Relaxed structures from a DFT study of Co substituting for Al at the coincidence interface of CoAl(110) with Si-terminated 3C-SiC(111)

They can include metastable forms and reference structures, such as a clean host or a free molecule. Learned potentials proposed many of the starting structures, and made any amorphous part.

A periodic cell (Al55C44Co57Si44, net moment 1.6 μB), relaxed in r2SCAN with the first 38 atoms held:
200
Lattice="0 7.9847 0 -11.2921 0 0 0.1708 -0.1294 24.3483" pbc="T T T"
Si 0.105 0.045 20.865
Si -2.944 0.818 20.909
Si -6.07 1.523 20.889
Si -9.134 2.209 20.886
Si -0.865 2.932 20.891
Si -3.974 3.649 20.881
Si -7.078 4.422 20.903
Si -10.122 5.13 20.873
Si -1.914 5.816 20.918
Si -8.123 7.303 20.899
Si -5.025 6.6 21.01
C -8.781 3.946 21.422
C -7.77 1.037 21.523
C -10.834 1.752 21.477
C -2.584 2.525 21.512
C -5.688 3.203 21.549
C -0.515 4.695 21.541
C -9.86 6.859 21.543
C -1.639 7.537 21.529
C -4.68 0.401 21.557
C -6.773 6.158 21.57
C -3.655 5.357 21.682
Al -9.372 -0.124 23.339
Co -5.13 1.89 23.32
Co -10.761 5.861 23.276
Co -2.365 6.054 23.301
Al -6.524 7.85 23.35
Al -3.747 -0.022 23.426
Al -0.927 0.012 23.413
Co -7.895 1.794 23.425
Al -9.284 3.845 23.379
Al -6.412 3.842 23.447
Al -0.85 3.897 23.417
Al -3.637 3.96 23.441
Co -7.697 5.817 23.408
Co -10.766 1.88 23.47
Co -2.351 2.011 23.466
Co -5.023 5.9 23.478
Co -10.909 0.004 1.034
Co -2.456 0.062 1.047
Al -9.494 1.995 1.034
Al -6.665 1.997 1.041
Co -10.905 4.023 1.03
Co -8.069 3.985 1.027
Al -9.493 5.992 0.977
Al -1.035 6.035 0.989
Co -8.089 7.964 1.033
Co -5.289 0.023 1.052
Al -3.878 2.032 1.063
Al -1.036 2.037 1.061
Co -5.228 4.014 1.074
Co -2.436 4.05 1.064
Al -6.653 5.99 1.095
Al -3.832 6.041 1.083
Al -9.495 0.003 3.027
Al -6.68 0.007 3.047
Al -1.021 0.017 3.034
Co -10.901 2.009 3.042
Co -8.09 2.005 3.045
Al -9.495 4.002 3.027
Al -6.668 3.999 3.048
Al -1.019 4.014 3.037
Co -10.903 6.001 3.016
Co -8.086 5.985 3.045
Co -2.429 6.017 3.046
Al -3.852 0.021 3.053
Co -5.264 2.009 3.055
Co -2.43 2.013 3.059
Al -3.838 4.011 3.06
Co -5.255 6.003 3.074
Co -10.903 0.003 5.03
Co -8.086 0.004 5.039
Co -5.258 0.011 5.049
Co -2.426 0.004 5.047
Al -9.501 2 5.045
Al -6.676 2 5.05
Al -1.017 1.999 5.049
Co -10.902 3.996 5.028
Co -8.085 3.997 5.041
Co -5.255 3.992 5.048
Co -2.426 3.995 5.04
Al -9.498 5.992 5.034
Al -6.671 5.992 5.047
Al -3.84 5.994 5.048
Al -1.014 5.994 5.035
Al -3.836 2 5.055
Al -9.504 0.002 7.036
Al -6.669 0.002 7.041
Al -3.834 -0.003 7.038
Al -1.008 -0.003 7.046
Co -8.09 1.999 7.038
Co -5.253 1.995 7.048
Al -9.501 3.991 7.033
Al -6.673 3.991 7.035
Al -3.834 3.983 7.037
Al -1.011 3.983 7.032
Co -10.896 5.986 7.028
Co -8.088 5.992 7.041
Co -5.256 5.984 7.034
Co -2.42 5.977 7.026
Co -10.906 1.99 7.052
Co -2.421 1.988 7.06
Co -8.091 0.014 9.01
Co -5.238 -0.003 9.005
Co -2.418 -0.021 9.02
Co -10.905 3.971 9.016
Co -8.093 3.997 9.007
Co -5.253 3.982 9.007
Co -2.412 3.962 9.015
Al -6.674 5.993 9.047
Al -3.832 5.978 9.03
Al -0.982 5.975 9.04
Co -10.897 -0.002 9.057
Al -9.524 1.982 9.081
Al -6.667 1.991 9.052
Al -3.823 1.975 9.09
Al -1.024 1.974 9.125
Al -9.484 5.999 9.079
Al -6.66 -0.003 10.993
Co -8.175 1.979 11.024
Al -9.488 3.976 10.999
Al -6.692 3.97 10.951
Al -3.838 4.03 10.951
Al -0.991 4.026 11.005
Co -2.36 5.93 10.974
Co -5.249 5.989 11.026
Al -3.838 7.901 11.017
Al -1.039 7.897 11.027
Co -9.455 0.013 11.109
Co -5.277 1.972 11.097
Co -10.792 5.983 11.122
Co -8.054 6.035 11.127
Co -2.465 1.934 11.304
Co -10.945 1.931 11.391
Si -9.017 2.1 13.231
Si -1.958 5.748 13.23
Si -5.973 1.394 13.299
Si -10.173 5.06 13.314
Si -5.005 6.427 13.301
Si -8.068 7.123 13.332
Si -11.083 7.862 13.342
Si -2.901 0.653 13.379
Si -0.874 2.8 13.359
Si -3.998 3.536 13.411
Si -7.067 4.352 13.401
C -7.695 0.885 13.949
C -10.768 1.633 13.918
C -4.63 0.173 13.979
C -2.598 2.373 14.002
C -5.713 3.111 14.018
C -8.788 3.833 13.956
C -0.582 4.545 13.954
C -3.634 5.267 14.003
C -9.768 6.716 14.049
C -1.545 7.444 13.974
C -6.694 6.023 14.067
Si -10.797 1.662 15.842
Si -0.565 4.559 15.848
Si -4.646 0.197 15.872
Si -7.718 0.925 15.853
Si -2.599 2.389 15.893
Si -5.692 3.122 15.896
Si -8.772 3.842 15.85
Si -3.628 5.289 15.88
Si -6.699 6.023 15.915
Si -9.783 6.732 15.905
Si -1.567 7.46 15.865
C -9.445 0.479 16.484
C -1.226 1.204 16.478
C -4.318 1.927 16.498
C -7.408 2.655 16.488
C -10.484 3.381 16.471
C -2.267 4.106 16.505
C -5.338 4.837 16.534
C -8.421 5.549 16.517
C -0.221 6.272 16.497
C -3.284 7.008 16.517
C -6.36 7.739 16.53
Si -9.457 0.498 18.37
Si -1.234 1.226 18.371
Si -4.32 1.943 18.386
Si -7.405 2.672 18.376
Si -10.475 3.396 18.363
Si -2.26 4.117 18.382
Si -5.338 4.857 18.411
Si -8.427 5.568 18.388
Si -0.226 6.288 18.378
Si -3.294 7.025 18.412
Si -6.369 7.753 18.414
C 0.11 0.027 18.983
C -2.95 0.77 19.013
C -6.038 1.493 19.009
C -9.115 2.211 18.987
C -0.894 2.949 18.996
C -3.977 3.667 19.013
C -7.05 4.393 19.02
C -10.148 5.12 18.992
C -1.944 5.827 19.032
C -8.102 7.293 19.015
C -5.004 6.569 19.087

A periodic cell (Al55C44Co57Si44, net moment 12 μB), relaxed in r2SCAN with the first 38 atoms held:
200
Lattice="0 7.9847 0 -11.2921 0 0 0.1708 -0.1294 24.3483" pbc="T T T"
Si 0.105 0.045 20.865
Si -2.944 0.818 20.909
Si -6.07 1.523 20.889
Si -9.134 2.209 20.886
Si -0.865 2.932 20.891
Si -3.974 3.649 20.881
Si -7.078 4.422 20.903
Si -10.122 5.13 20.873
Si -1.914 5.816 20.918
Si -8.123 7.303 20.899
Si -5.025 6.6 21.01
C -8.781 3.946 21.422
C -7.77 1.037 21.523
C -10.834 1.752 21.477
C -2.584 2.525 21.512
C -5.688 3.203 21.549
C -0.515 4.695 21.541
C -9.86 6.859 21.543
C -1.639 7.537 21.529
C -4.68 0.401 21.557
C -6.773 6.158 21.57
C -3.655 5.357 21.682
Al -9.372 -0.124 23.339
Co -5.13 1.89 23.32
Co -10.761 5.861 23.276
Co -2.365 6.054 23.301
Al -6.524 7.85 23.35
Al -3.747 -0.022 23.426
Al -0.927 0.012 23.413
Co -7.895 1.794 23.425
Al -9.284 3.845 23.379
Al -6.412 3.842 23.447
Al -0.85 3.897 23.417
Al -3.637 3.96 23.441
Co -7.697 5.817 23.408
Co -10.766 1.88 23.47
Co -2.351 2.011 23.466
Co -5.023 5.9 23.478
Co -10.917 0.037 1.035
Co -8.088 0.006 1.034
Co -5.288 0.056 1.049
Co -2.459 0.085 1.045
Al -9.496 2.021 1.037
Al -6.665 2.026 1.044
Co -10.908 4.044 1.03
Co -8.072 4.009 1.026
Al -9.498 6.021 0.971
Al -1.035 6.059 0.986
Al -3.883 2.061 1.059
Al -1.041 2.063 1.063
Co -5.232 4.043 1.075
Co -2.441 4.076 1.065
Al -6.656 6.021 1.09
Al -3.837 6.067 1.079
Al -9.5 0.061 3.022
Al -6.688 0.062 3.044
Al -3.857 0.077 3.049
Al -1.027 0.076 3.03
Co -10.906 2.066 3.039
Co -8.089 2.059 3.041
Al -9.498 4.056 3.026
Al -6.677 4.057 3.045
Al -1.023 4.069 3.037
Co -8.102 6.041 3.039
Co -10.906 6.057 3.015
Co -2.428 6.073 3.041
Co -5.271 2.065 3.055
Co -2.445 2.071 3.05
Al -3.847 4.07 3.059
Co -5.262 6.061 3.072
Co -10.91 0.094 5.024
Co -8.096 0.09 5.033
Co -5.267 0.095 5.045
Co -2.436 0.096 5.038
Al -9.505 2.089 5.036
Al -6.682 2.087 5.048
Al -1.029 2.09 5.039
Co -10.908 4.081 5.023
Co -8.09 4.083 5.035
Co -5.268 4.08 5.046
Co -2.44 4.081 5.037
Al -9.506 6.076 5.036
Al -6.685 6.078 5.04
Al -3.842 6.081 5.049
Al -1.022 6.078 5.031
Al -3.85 2.088 5.054
Al -9.507 0.115 7.036
Al -6.679 0.113 7.032
Al -3.855 0.111 7.029
Al -1.024 0.111 7.031
Co -10.919 2.102 7.036
Co -8.101 2.115 7.039
Al -9.511 4.107 7.027
Al -6.686 4.104 7.035
Al -3.852 4.094 7.03
Al -1.025 4.096 7.019
Co -10.914 6.106 7.036
Co -8.09 6.108 7.035
Co -5.268 6.093 7.027
Co -5.265 2.109 7.05
Co -2.435 2.1 7.066
Co -2.422 6.097 7.051
Co -10.939 0.121 9.044
Co -8.086 0.149 9.002
Co -5.261 0.129 9.002
Co -2.439 0.102 9.019
Co -10.949 4.137 9.015
Co -8.112 4.134 9.008
Co -5.267 4.105 9.009
Co -2.427 4.113 9.008
Al -6.689 6.123 9.041
Al -3.854 6.109 9.022
Co -0.998 6.117 9.033
Al -9.54 2.133 9.061
Al -6.686 2.124 9.056
Al -3.845 2.11 9.105
Al -1.034 2.115 9.114
Al -9.507 6.13 9.065
Al -6.697 4.148 10.94
Al -9.462 0.147 10.985
Al -6.664 0.118 10.995
Al -3.863 0.064 11.024
Al -1.081 0.112 11.034
Co -8.178 2.154 11.035
Al -9.516 4.135 10.984
Al -3.854 4.191 10.962
Al -1.033 4.151 11.018
Co -5.243 6.123 10.996
Co -2.353 6.081 10.956
Co -5.311 2.105 11.127
Co -10.88 6.161 11.147
Co -8.077 6.174 11.112
Co -10.963 2.147 11.26
Co -2.548 2.135 11.628
Si -9.008 2.07 13.234
Si -1.961 5.724 13.229
Si -5.974 1.346 13.316
Si -0.822 2.778 13.326
Si -10.164 5.036 13.333
Si -5.013 6.377 13.266
Si -8.047 7.072 13.346
Si -2.907 0.578 13.425
Si -3.978 3.48 13.407
Si -7.076 4.282 13.409
Si -11.111 7.791 13.371
C -10.756 1.576 13.915
C -4.639 0.121 13.987
C -7.693 0.843 13.961
C -2.572 2.323 13.963
C -5.697 3.064 14.011
C -8.793 3.797 13.976
C -0.581 4.519 13.954
C -3.632 5.219 13.983
C -1.555 7.394 14.012
C -6.687 5.96 14.066
C -9.756 6.685 14.066
Si -10.791 1.628 15.838
Si -0.562 4.535 15.847
Si -4.648 0.161 15.877
Si -7.716 0.892 15.859
Si -2.586 2.356 15.876
Si -5.683 3.089 15.896
Si -8.772 3.813 15.861
Si -3.627 5.255 15.87
Si -6.694 5.985 15.916
Si -9.776 6.705 15.916
Si -1.568 7.426 15.89
C -9.441 0.452 16.493
C -1.224 1.177 16.475
C -4.307 1.896 16.486
C -7.401 2.626 16.487
C -10.485 3.352 16.471
C -2.266 4.075 16.493
C -5.332 4.805 16.533
C -8.416 5.52 16.524
C -0.216 6.244 16.507
C -3.288 6.974 16.521
C -6.358 7.706 16.533
Si -9.456 0.482 18.375
Si -1.234 1.211 18.37
Si -4.315 1.925 18.382
Si -7.401 2.655 18.376
Si -10.476 3.38 18.364
Si -2.259 4.099 18.379
Si -5.335 4.838 18.411
Si -8.424 5.551 18.393
Si -0.223 6.271 18.384
Si -3.296 7.005 18.416
Si -6.368 7.733 18.416
C 0.109 0.014 18.984
C -2.949 0.754 19.011
C -6.034 1.477 19.006
C -9.113 2.198 18.987
C -0.894 2.933 18.994
C -3.974 3.651 19.011
C -7.047 4.377 19.02
C -10.147 5.105 18.993
C -1.944 5.811 19.031
C -8.1 7.278 19.018
C -5.005 6.552 19.088

A periodic cell (Al55C44Co57Si44, net moment 3.5 μB), relaxed in r2SCAN with the first 38 atoms held:
200
Lattice="0 7.9847 0 -11.2921 0 0 0.1708 -0.1294 24.3483" pbc="T T T"
Si 0.105 0.045 20.865
Si -2.944 0.818 20.909
Si -6.07 1.523 20.889
Si -9.134 2.209 20.886
Si -0.865 2.932 20.891
Si -3.974 3.649 20.881
Si -7.078 4.422 20.903
Si -10.122 5.13 20.873
Si -1.914 5.816 20.918
Si -8.123 7.303 20.899
Si -5.025 6.6 21.01
C -8.781 3.946 21.422
C -7.77 1.037 21.523
C -10.834 1.752 21.477
C -2.584 2.525 21.512
C -5.688 3.203 21.549
C -0.515 4.695 21.541
C -9.86 6.859 21.543
C -1.639 7.537 21.529
C -4.68 0.401 21.557
C -6.773 6.158 21.57
C -3.655 5.357 21.682
Al -9.372 -0.124 23.339
Co -5.13 1.89 23.32
Co -10.761 5.861 23.276
Co -2.365 6.054 23.301
Al -6.524 7.85 23.35
Al -3.747 -0.022 23.426
Al -0.927 0.012 23.413
Co -7.895 1.794 23.425
Al -9.284 3.845 23.379
Al -6.412 3.842 23.447
Al -0.85 3.897 23.417
Al -3.637 3.96 23.441
Co -7.697 5.817 23.408
Co -10.766 1.88 23.47
Co -2.351 2.011 23.466
Co -5.023 5.9 23.478
Co -8.092 0.021 1.038
Co -10.917 0.051 1.033
Co -5.292 0.06 1.049
Al -9.494 2.036 1.039
Al -6.671 2.04 1.037
Co -8.076 4.027 1.025
Co -10.91 4.053 1.025
Al -9.501 6.034 0.973
Al -1.036 6.071 0.986
Co -2.461 0.1 1.052
Al -3.89 2.072 1.058
Al -1.042 2.075 1.066
Co -5.238 4.059 1.076
Co -2.444 4.085 1.069
Al -6.661 6.035 1.091
Al -3.839 6.08 1.079
Al -9.507 0.08 3.03
Al -6.694 0.085 3.048
Al -1.03 0.095 3.036
Co -10.913 2.089 3.046
Co -8.097 2.081 3.042
Al -9.505 4.08 3.028
Al -6.686 4.077 3.048
Al -1.027 4.092 3.041
Co -10.915 6.075 3.014
Co -8.105 6.066 3.038
Co -2.437 6.094 3.041
Al -3.866 0.099 3.052
Co -5.276 2.084 3.051
Co -2.449 2.097 3.057
Al -3.854 4.09 3.062
Co -5.267 6.083 3.068
Co -10.921 0.124 5.037
Co -8.105 0.127 5.042
Co -5.276 0.128 5.049
Co -2.446 0.131 5.042
Al -9.512 2.122 5.044
Al -6.69 2.121 5.048
Al -1.037 2.121 5.048
Co -10.921 4.118 5.041
Co -8.105 4.118 5.042
Co -5.275 4.114 5.046
Co -2.447 4.114 5.047
Al -9.515 6.114 5.034
Al -6.695 6.113 5.043
Al -3.859 6.114 5.041
Al -1.031 6.114 5.031
Al -3.865 2.121 5.055
Al -9.518 0.162 7.04
Al -6.69 0.158 7.035
Al -3.867 0.151 7.034
Al -1.042 0.153 7.04
Co -8.103 2.159 7.043
Al -6.694 4.148 7.035
Al -3.868 4.138 7.042
Al -1.041 4.142 7.039
Al -9.52 4.151 7.04
Co -5.274 6.14 7.032
Co -2.45 6.135 7.021
Co -10.929 6.15 7.049
Co -8.109 6.152 7.038
Co -2.456 2.142 7.075
Co -10.932 2.151 7.052
Co -5.276 2.151 7.056
Co -8.1 0.205 9.005
Co -5.271 0.186 9.019
Co -2.465 0.166 9.024
Co -10.945 4.176 9.035
Co -8.122 4.195 9.007
Co -5.283 4.168 9.019
Co -2.451 4.15 9.018
Al -6.703 6.164 9.043
Al -3.864 6.159 9.035
Co -10.938 0.201 9.053
Al -9.538 2.194 9.06
Al -6.69 2.2 9.075
Al -3.874 2.17 9.129
Al -1.058 2.174 9.112
Al -9.521 6.187 9.076
Al -1.027 6.168 9.062
Al -3.91 0.129 11.04
Al -9.451 0.209 10.99
Al -6.684 0.185 11.011
Al -1.099 0.166 11.027
Co -8.163 2.254 11.046
Al -9.501 4.207 10.992
Co -6.748 4.205 11.026
Al -3.896 4.235 10.972
Al -1.053 4.222 11.023
Co -5.296 6.137 11.009
Co -2.407 6.143 11.009
Co -8.058 6.205 11.108
Co -10.99 2.209 11.184
Co -5.368 2.22 11.175
Co -10.875 6.238 11.178
Co -2.539 2.188 11.638
Si -9.006 2.057 13.244
Si -5.961 1.34 13.338
Si -0.811 2.769 13.324
Si -7.024 4.262 13.292
Si -10.154 5.035 13.343
Si -1.947 5.715 13.251
Si -5.001 6.384 13.276
Si -8.03 7.068 13.343
Si -2.894 0.566 13.423
Si -3.966 3.465 13.415
Si -11.1 7.78 13.376
C -10.749 1.566 13.92
C -8.759 3.796 13.936
C -4.624 0.117 13.996
C -7.685 0.838 13.966
C -2.556 2.313 13.965
C -5.678 3.053 14.018
C -0.567 4.51 13.957
C -3.626 5.211 13.979
C -6.677 5.938 14.044
C -1.543 7.389 14.021
C -9.741 6.681 14.071
Si -10.783 1.622 15.842
Si -8.752 3.809 15.837
Si -0.551 4.528 15.85
Si -4.639 0.156 15.883
Si -7.708 0.885 15.861
Si -2.578 2.35 15.879
Si -5.674 3.083 15.894
Si -3.622 5.249 15.872
Si -6.687 5.971 15.898
Si -9.765 6.699 15.919
Si -1.559 7.422 15.897
C -9.434 0.446 16.496
C -1.216 1.173 16.48
C -4.298 1.891 16.491
C -7.393 2.62 16.483
C -10.469 3.349 16.461
C -2.257 4.07 16.492
C -5.325 4.799 16.531
C -8.406 5.513 16.517
C -0.207 6.238 16.509
C -3.28 6.967 16.523
C -6.351 7.694 16.527
Si -9.45 0.479 18.377
Si -1.229 1.208 18.373
Si -4.31 1.922 18.383
Si -7.396 2.652 18.373
Si -10.466 3.377 18.358
Si -2.254 4.096 18.379
Si -5.331 4.835 18.41
Si -8.417 5.546 18.388
Si -0.217 6.267 18.386
Si -3.291 7.001 18.418
Si -6.364 7.728 18.413
C 0.113 0.012 18.986
C -2.945 0.751 19.013
C -6.031 1.473 19.003
C -9.109 2.195 18.987
C -0.887 2.932 18.992
C -3.97 3.648 19.01
C -7.043 4.374 19.02
C -10.14 5.102 18.992
C -1.939 5.808 19.032
C -8.096 7.272 19.016
C -5.001 6.549 19.088

A periodic cell (Al55C44Co57Si44, net moment 7 μB), relaxed in r2SCAN with the first 38 atoms held:
200
Lattice="0 7.9847 0 -11.2921 0 0 0.1708 -0.1294 24.3483" pbc="T T T"
Si 0.105 0.045 20.865
Si -2.944 0.818 20.909
Si -6.07 1.523 20.889
Si -9.134 2.209 20.886
Si -0.865 2.932 20.891
Si -3.974 3.649 20.881
Si -7.078 4.422 20.903
Si -10.122 5.13 20.873
Si -1.914 5.816 20.918
Si -8.123 7.303 20.899
Si -5.025 6.6 21.01
C -8.781 3.946 21.422
C -7.77 1.037 21.523
C -10.834 1.752 21.477
C -2.584 2.525 21.512
C -5.688 3.203 21.549
C -0.515 4.695 21.541
C -9.86 6.859 21.543
C -1.639 7.537 21.529
C -4.68 0.401 21.557
C -6.773 6.158 21.57
C -3.655 5.357 21.682
Al -9.372 -0.124 23.339
Co -5.13 1.89 23.32
Co -10.761 5.861 23.276
Co -2.365 6.054 23.301
Al -6.524 7.85 23.35
Al -3.747 -0.022 23.426
Al -0.927 0.012 23.413
Co -7.895 1.794 23.425
Al -9.284 3.845 23.379
Al -6.412 3.842 23.447
Al -0.85 3.897 23.417
Al -3.637 3.96 23.441
Co -7.697 5.817 23.408
Co -10.766 1.88 23.47
Co -2.351 2.011 23.466
Co -5.023 5.9 23.478
Co -10.905 0 1.034
Co -5.28 0.014 1.047
Co -2.447 0.055 1.047
Al -9.488 1.983 1.033
Al -6.657 1.987 1.039
Co -10.898 4.003 1.032
Co -8.065 3.977 1.026
Al -9.491 5.983 0.973
Al -1.027 6.021 0.983
Co -8.08 7.958 1.037
Al -3.87 2.019 1.061
Al -1.029 2.023 1.058
Co -5.219 4.004 1.07
Co -2.428 4.03 1.074
Al -6.645 5.98 1.087
Al -3.82 6.028 1.076
Al -3.837 -0.01 3.046
Al -1.006 -0.016 3.032
Co -10.886 1.974 3.048
Co -8.073 1.974 3.042
Al -9.48 3.967 3.031
Al -6.656 3.966 3.047
Al -1.001 3.98 3.042
Co -10.887 5.968 3.018
Co -8.076 5.953 3.041
Co -2.41 5.985 3.04
Al -9.48 7.955 3.029
Al -6.667 7.961 3.046
Co -5.249 1.98 3.051
Co -2.419 1.984 3.058
Al -3.824 3.979 3.062
Co -5.241 5.97 3.069
Co -10.879 3.925 5.045
Co -8.062 3.933 5.046
Co -2.404 3.931 5.047
Al -9.474 5.927 5.037
Al -6.651 5.929 5.048
Al -3.819 5.933 5.045
Al -0.992 5.931 5.033
Co -10.879 7.925 5.042
Co -8.063 7.926 5.042
Co -5.236 7.933 5.045
Co -2.407 7.935 5.036
Al -9.473 1.934 5.053
Al -6.65 1.937 5.052
Al -3.821 1.939 5.056
Al -0.996 1.936 5.057
Co -5.236 3.93 5.052
Al -9.463 3.889 7.047
Al -6.642 3.894 7.048
Al -3.808 3.888 7.042
Al -0.991 3.884 7.049
Co -10.868 5.882 7.037
Co -5.228 5.891 7.041
Co -2.395 5.888 7.026
Al -6.635 7.89 7.041
Al -3.808 7.887 7.039
Al -0.989 7.881 7.043
Co -10.875 1.886 7.088
Co -8.054 1.898 7.058
Co -5.222 1.897 7.057
Co -2.398 1.886 7.071
Co -8.053 5.891 7.055
Al -9.464 7.884 7.052
Co -10.857 3.838 9.043
Co -2.385 3.841 9.032
Co -8.059 3.857 9.047
Co -5.217 3.855 9.023
Al -3.803 5.843 9.04
Al -0.969 5.843 9.047
Co -2.386 7.833 9.02
Co -8.034 7.863 9.032
Co -5.202 7.857 9.009
Al -0.994 1.839 9.145
Al -9.466 1.851 9.107
Al -6.632 1.862 9.064
Al -3.779 1.861 9.116
Al -9.439 5.856 9.076
Al -6.632 5.863 9.074
Co -10.877 7.843 9.058
Al -9.437 3.836 11.032
Al -6.594 3.842 10.997
Co -3.854 3.843 11.023
Al -0.998 3.857 11.002
Co -2.375 5.751 11.008
Al -9.432 7.804 10.988
Al -6.548 7.818 10.996
Al -3.796 7.781 11.023
Al -1.053 7.758 11.042
Co -8.076 1.832 11.127
Co -5.235 1.858 11.082
Co -10.801 5.803 11.093
Co -5.164 5.835 11.065
Co -7.987 5.885 11.186
Co -2.445 1.811 11.324
Co -10.884 1.747 11.595
Si -5.979 1.41 13.277
Si -9.047 2.129 13.293
Si -4.021 3.587 13.297
Si -10.197 5.058 13.307
Si -1.982 5.74 13.263
Si -5.007 6.421 13.326
Si -2.932 0.654 13.384
Si -0.925 2.805 13.399
Si -7.097 4.361 13.397
Si -8.057 7.102 13.352
Si -11.148 7.88 13.403
C -7.715 0.892 13.929
C -10.8 1.648 13.937
C -4.659 0.177 13.984
C -2.644 2.386 13.989
C -5.723 3.129 13.994
C -8.814 3.852 13.979
C -0.6 4.548 13.967
C -3.65 5.275 14.029
C -9.791 6.732 14.028
C -1.583 7.441 14.004
C -6.699 6.019 14.086
Si -4.665 0.202 15.875
Si -7.735 0.934 15.851
Si -10.819 1.669 15.864
Si -2.628 2.398 15.881
Si -5.701 3.131 15.875
Si -8.789 3.849 15.866
Si -0.581 4.563 15.862
Si -3.645 5.293 15.89
Si -6.709 6.023 15.93
Si -9.8 6.74 15.9
Si -1.592 7.462 15.885
C -9.461 0.485 16.481
C -1.249 1.212 16.477
C -4.338 1.932 16.495
C -7.418 2.661 16.481
C -10.499 3.386 16.481
C -2.283 4.108 16.509
C -5.352 4.838 16.541
C -8.437 5.558 16.517
C -0.233 6.277 16.501
C -3.306 7.013 16.529
C -6.379 7.745 16.528
Si -9.466 0.5 18.372
Si -1.247 1.23 18.373
Si -4.33 1.946 18.384
Si -7.411 2.675 18.374
Si -10.485 3.398 18.372
Si -2.27 4.118 18.386
Si -5.347 4.857 18.415
Si -8.437 5.572 18.391
Si -0.234 6.291 18.383
Si -3.306 7.029 18.419
Si -6.38 7.757 18.415
C 0.101 0.031 18.98
C -2.96 0.774 19.014
C -6.046 1.495 19.009
C -9.121 2.212 18.986
C -0.903 2.95 18.997
C -3.985 3.668 19.014
C -7.06 4.396 19.018
C -10.156 5.122 18.993
C -1.953 5.83 19.032
C -8.11 7.296 19.015
C -5.015 6.571 19.088
